Relaxed structures: R-3c Al2O3(01-12) on Pbcn MgNb2O6(010)

3 cells of Al2O3(01-12) on 1 of MgNb2O6(010), with [01-1-1] along [001]; the film is strained by −0.6% and −2.0% in the plane and +1.2% along its normal. The learned potential PET-MAD placed the film on the substrate, for up to three pairs of terminations. DFT then relaxed up to 6 Å on each side of the interface, with the rest of the substrate held and the rest of the film rigid, and the same atoms of each slab alone.

The interface (60 Al, 14 Mg, 28 Nb and 174 O atoms), relaxed in r2SCAN+rVV10:
276
Lattice="5.0143 0 0 0 14.1566 0 0 0 50.4" pbc="T T F"
O 0.018 1.332 6.986
O 2.479 12.821 6.988
O 2.7 3.507 7.126
O 2.834 8.294 7.147
O 4.818 10.651 7.128
O 4.681 5.862 7.153
Mg 1.251 7.076 7.657
Nb 1.281 2.305 7.795
Nb 1.22 11.848 7.802
Nb 3.724 4.78 8.215
Nb 3.792 9.37 8.213
Mg 3.756 14.154 8.228
O 0.283 3.611 8.743
O 2.144 5.727 8.738
O 0.36 8.429 8.736
O 2.223 10.541 8.745
O 2.195 1.081 8.762
O 0.307 13.076 8.768
O 4.645 5.752 9.914
O 2.875 8.401 9.911
O 4.62 1.171 9.954
O 2.84 3.604 10.013
O 4.681 10.553 10.014
O 2.895 12.981 9.951
Mg 1.252 0 10.29
Nb 1.215 4.846 10.422
Nb 1.291 9.312 10.421
Nb 3.757 2.258 11.107
Nb 3.764 11.9 11.106
Mg 3.76 7.078 11.225
O 0.381 3.473 11.5
O 2.065 5.968 11.544
O 0.443 8.188 11.543
O 2.128 10.684 11.499
O 2.158 1.335 11.589
O 0.349 12.822 11.591
O 4.654 1.344 12.775
O 4.572 5.958 12.821
O 2.949 8.199 12.821
O 2.867 12.812 12.775
O 2.911 3.456 12.878
O 4.611 10.701 12.878
Mg 1.254 7.078 13.114
Nb 1.264 2.256 13.224
Nb 1.244 11.901 13.224
Nb 3.771 4.822 13.97
Nb 3.751 9.334 13.97
Mg 3.761 0 14.08
O 0.403 3.622 14.316
O 2.104 10.534 14.316
O 2.065 1.121 14.373
O 2.147 5.734 14.418
O 0.36 8.423 14.418
O 0.442 13.036 14.373
O 4.654 5.734 15.618
O 2.867 8.423 15.618
O 4.572 1.121 15.663
O 2.911 3.622 15.72
O 4.611 10.534 15.72
O 2.949 13.036 15.663
Mg 1.254 0 15.956
Nb 1.264 4.822 16.066
Nb 1.244 9.334 16.066
Nb 3.771 2.256 16.812
Nb 3.751 11.901 16.812
Mg 3.761 7.078 16.922
O 0.403 3.456 17.158
O 2.065 5.958 17.216
O 0.442 8.199 17.216
O 2.104 10.701 17.158
O 2.147 1.344 17.261
O 0.36 12.812 17.261
O 4.654 1.344 18.46
O 4.572 5.958 18.505
O 2.949 8.199 18.505
O 2.867 12.812 18.46
O 2.911 3.456 18.562
O 4.611 10.701 18.562
Mg 1.254 7.078 18.798
Nb 1.264 2.256 18.909
Nb 1.244 11.901 18.909
Nb 3.771 4.822 19.654
Nb 3.751 9.334 19.654
Mg 3.761 0 19.765
O 0.403 3.622 20
O 2.104 10.534 20
O 2.065 1.121 20.058
O 2.147 5.734 20.103
O 0.36 8.423 20.103
O 0.442 13.036 20.058
O 4.567 1.128 21.313
O 4.662 5.727 21.298
O 2.859 8.427 21.303
O 2.949 13.025 21.312
O 2.9 3.613 21.4
O 4.62 10.54 21.396
Mg 1.248 0.003 21.65
Nb 1.265 4.82 21.762
Nb 1.238 9.32 21.762
Nb 3.771 2.233 22.487
Nb 3.749 11.916 22.473
Mg 3.751 7.072 22.632
O 0.391 3.434 22.857
O 2.09 5.962 22.888
O 0.41 8.17 22.869
O 2.116 10.718 22.866
O 2.159 1.328 22.954
O 0.344 12.807 22.957
O 4.692 1.263 24.069
O 4.679 5.82 24.131
O 2.829 12.887 24.079
O 2.784 3.561 24.206
O 2.815 8.319 24.164
O 4.74 10.542 24.183
Mg 1.256 7.07 24.482
Nb 1.245 2.295 24.576
Nb 1.288 11.842 24.573
Nb 3.722 4.858 25.316
Nb 3.806 9.328 25.311
Mg 3.77 14.152 25.375
O 0.105 3.307 25.73
O 0.166 12.675 25.747
O 2.305 1.437 25.777
O 2.487 6.183 25.803
O 0.03 7.991 25.776
O 2.408 10.858 25.758
O 4.398 0.457 27.242
O 4.402 5.155 27.176
O 4.373 9.881 27.209
O 1.987 4.266 27.343
O 1.996 8.977 27.323
O 1.972 13.69 27.361
Al 2.695 1.151 27.634
Al 0.304 3.576 27.603
Al 0.295 8.297 27.588
Al 0.27 13.059 27.605
Al 2.649 5.914 27.655
Al 2.665 10.627 27.66
O 1.285 2.111 28.305
O 3.82 2.643 28.257
O 1.251 6.831 28.313
O 3.807 7.341 28.278
O 1.249 11.538 28.297
O 3.8 12.061 28.268
Al 4.875 1.206 29.032
Al 2.424 3.567 29.032
Al 2.416 8.3 29.042
Al 2.403 13.026 29.041
Al 4.872 5.947 29.09
Al 4.872 10.666 29.073
O 3.141 0.508 29.448
O 0.612 4.307 29.411
O 3.15 5.226 29.431
O 0.615 9.021 29.407
O 3.144 9.941 29.441
O 0.607 13.727 29.433
O 4.816 1.949 30.758
O 2.313 2.87 30.753
O 4.812 6.676 30.775
O 2.308 7.582 30.752
O 4.814 11.387 30.772
O 2.309 12.299 30.755
Al 3.066 1.229 31.126
Al 0.556 3.583 31.107
Al 3.059 5.944 31.133
Al 0.557 8.313 31.114
Al 3.061 10.669 31.134
Al 0.555 13.031 31.12
O 1.645 5.032 31.846
O 1.647 9.748 31.847
O 1.649 0.312 31.853
O 4.156 4.504 31.851
O 4.155 9.221 31.852
O 4.156 13.94 31.861
Al 0.233 1.227 32.575
Al 2.741 3.59 32.573
Al 0.233 5.946 32.575
Al 2.741 8.308 32.573
Al 0.233 10.665 32.575
Al 2.741 13.027 32.573
O 3.493 1.95 32.925
O 0.987 2.867 32.924
O 3.493 6.668 32.925
O 0.987 7.586 32.924
O 3.493 11.387 32.925
O 0.987 12.304 32.924
O 0.151 0.506 34.282
O 2.655 4.31 34.281
O 0.151 5.225 34.282
O 2.655 9.029 34.281
O 0.151 9.944 34.282
O 2.655 13.748 34.281
Al 3.411 1.23 34.632
Al 0.905 3.586 34.632
Al 3.411 5.949 34.632
Al 0.905 8.305 34.632
Al 3.411 10.668 34.632
Al 0.905 13.023 34.632
O 1.996 2.143 35.359
O 4.501 2.673 35.358
O 1.996 6.862 35.359
O 4.501 7.392 35.358
O 1.996 11.581 35.359
O 4.501 12.111 35.358
Al 0.579 1.23 36.085
Al 3.086 3.586 36.087
Al 0.579 5.949 36.085
Al 3.086 8.305 36.087
Al 0.579 10.668 36.085
Al 3.086 13.024 36.087
O 3.839 0.507 36.436
O 1.331 4.309 36.437
O 3.839 5.226 36.436
O 1.331 9.028 36.437
O 3.839 9.945 36.436
O 1.331 13.747 36.437
O 0.494 1.951 37.793
O 3.003 2.865 37.794
O 0.494 6.67 37.793
O 3.003 7.584 37.794
O 0.494 11.389 37.793
O 3.003 12.303 37.794
Al 3.758 1.226 38.144
Al 1.249 3.589 38.145
Al 3.758 5.945 38.144
Al 1.249 8.308 38.145
Al 3.758 10.664 38.144
Al 1.249 13.027 38.145
O 2.34 0.314 38.87
O 4.848 4.502 38.871
O 2.34 5.032 38.87
O 4.848 9.221 38.871
O 2.34 9.751 38.87
O 4.848 13.94 38.871
Al 0.924 1.228 39.596
Al 3.432 3.588 39.596
Al 0.924 5.947 39.596
Al 3.432 8.307 39.596
Al 0.924 10.665 39.596
Al 3.432 13.026 39.596
O 4.19 1.956 39.974
O 1.681 2.86 39.973
O 4.19 6.675 39.974
O 1.681 7.578 39.973
O 4.19 11.394 39.974
O 1.681 12.297 39.973
O 0.873 0.503 41.266
O 3.38 4.314 41.266
O 0.873 5.222 41.266
O 3.38 9.033 41.266
O 0.873 9.941 41.266
O 3.38 13.751 41.266
Al 4.111 1.246 41.705
Al 1.603 3.572 41.704
Al 4.111 5.965 41.705
Al 1.603 8.29 41.704
Al 4.111 10.684 41.705
Al 1.603 13.009 41.704
O 2.7 2.15 42.489
O 0.192 2.667 42.487
O 2.7 6.869 42.489
O 0.192 7.386 42.487
O 2.7 11.588 42.489
O 0.192 12.105 42.487
Al 1.26 1.099 43.016
Al 3.767 3.719 43.016
Al 1.26 5.818 43.016
Al 3.767 8.438 43.016
Al 1.26 10.537 43.016
Al 3.767 13.157 43.016
O 4.632 0.48 43.427
O 2.125 4.337 43.427
O 4.632 5.199 43.427
O 2.125 9.056 43.427
O 4.632 9.918 43.427
O 2.125 13.774 43.427

The strained slab of R-3c Al2O3(01-12) alone (60 Al and 90 O atoms), relaxed in r2SCAN+rVV10:
150
Lattice="5.0143 0 0 0 14.1566 0 0 0 30.24" pbc="T T F"
O 4.358 0.47 7.057
O 1.851 4.325 7.057
O 4.358 5.189 7.057
O 1.851 9.044 7.057
O 4.358 9.908 7.056
O 1.851 13.763 7.057
Al 2.713 1.089 7.463
Al 0.205 3.705 7.463
Al 2.713 5.808 7.463
Al 0.205 8.424 7.462
Al 2.713 10.527 7.462
Al 0.205 13.143 7.463
O 1.273 2.138 7.998
O 3.78 2.656 7.998
O 1.273 6.857 7.998
O 3.78 7.375 7.998
O 1.273 11.576 7.998
O 3.78 12.094 7.998
Al 4.874 1.232 8.775
Al 2.367 3.562 8.775
Al 4.874 5.951 8.775
Al 2.367 8.281 8.775
Al 4.874 10.67 8.775
Al 2.367 13 8.775
O 3.096 0.494 9.214
O 0.589 4.301 9.214
O 3.096 5.213 9.214
O 0.589 9.02 9.214
O 3.096 9.932 9.214
O 0.589 13.739 9.214
O 4.798 1.944 10.503
O 2.291 2.851 10.503
O 4.798 6.663 10.503
O 2.291 7.57 10.503
O 4.798 11.382 10.503
O 2.291 12.289 10.503
Al 3.047 1.218 10.888
Al 0.54 3.577 10.888
Al 3.047 5.937 10.888
Al 0.54 8.296 10.888
Al 3.047 10.656 10.888
Al 0.54 13.015 10.888
O 1.633 0.302 11.616
O 4.14 4.493 11.617
O 1.633 5.021 11.616
O 4.14 9.212 11.617
O 1.633 9.74 11.616
O 4.14 13.931 11.617
Al 0.219 1.216 12.33
Al 2.726 3.579 12.329
Al 0.219 5.935 12.33
Al 2.726 8.298 12.329
Al 0.219 10.654 12.33
Al 2.726 13.017 12.329
O 3.478 1.939 12.68
O 0.972 2.856 12.679
O 3.478 6.658 12.68
O 0.972 7.575 12.679
O 3.478 11.377 12.68
O 0.972 12.294 12.679
O 0.136 0.495 14.037
O 2.641 4.3 14.037
O 0.136 5.214 14.037
O 2.641 9.018 14.037
O 0.136 9.933 14.037
O 2.641 13.737 14.037
Al 3.396 1.219 14.388
Al 0.891 3.575 14.387
Al 3.396 5.938 14.388
Al 0.891 8.294 14.387
Al 3.396 10.657 14.388
Al 0.891 13.013 14.387
O 1.981 2.132 15.114
O 4.487 2.662 15.113
O 1.981 6.851 15.114
O 4.487 7.381 15.113
O 1.981 11.57 15.114
O 4.487 12.1 15.113
Al 0.564 1.22 15.841
Al 3.071 3.576 15.842
Al 0.564 5.938 15.841
Al 3.071 8.294 15.842
Al 0.564 10.657 15.841
Al 3.071 13.013 15.842
O 3.825 0.496 16.191
O 1.317 4.298 16.192
O 3.825 5.215 16.191
O 1.317 9.017 16.192
O 3.825 9.934 16.191
O 1.317 13.736 16.192
O 0.479 1.94 17.549
O 2.989 2.855 17.549
O 0.479 6.659 17.549
O 2.989 7.574 17.549
O 0.479 11.378 17.549
O 2.989 12.292 17.549
Al 3.743 1.216 17.899
Al 1.235 3.579 17.9
Al 3.743 5.934 17.899
Al 1.235 8.297 17.9
Al 3.743 10.653 17.899
Al 1.235 13.016 17.9
O 2.325 0.303 18.625
O 4.834 4.492 18.626
O 2.325 5.022 18.625
O 4.834 9.211 18.626
O 2.325 9.741 18.625
O 4.834 13.929 18.626
Al 0.91 1.217 19.351
Al 3.417 3.578 19.351
Al 0.91 5.936 19.351
Al 3.417 8.296 19.351
Al 0.91 10.655 19.351
Al 3.417 13.015 19.351
O 4.175 1.945 19.73
O 1.666 2.849 19.729
O 4.175 6.664 19.73
O 1.666 7.568 19.729
O 4.175 11.383 19.73
O 1.666 12.287 19.729
O 0.859 0.493 21.022
O 3.365 4.303 21.022
O 0.859 5.212 21.022
O 3.365 9.022 21.022
O 0.859 9.931 21.022
O 3.365 13.741 21.022
Al 4.096 1.235 21.46
Al 1.589 3.561 21.459
Al 4.096 5.954 21.46
Al 1.589 8.28 21.459
Al 4.096 10.673 21.46
Al 1.589 12.999 21.459
O 2.685 2.139 22.244
O 0.177 2.657 22.243
O 2.685 6.858 22.244
O 0.177 7.376 22.243
O 2.685 11.577 22.244
O 0.177 12.094 22.243
Al 1.246 1.089 22.772
Al 3.753 3.708 22.772
Al 1.246 5.807 22.772
Al 3.753 8.427 22.772
Al 1.246 10.526 22.772
Al 3.753 13.146 22.772
O 4.618 0.47 23.183
O 2.11 4.326 23.182
O 4.618 5.189 23.183
O 2.11 9.045 23.182
O 4.618 9.908 23.183
O 2.11 13.764 23.182
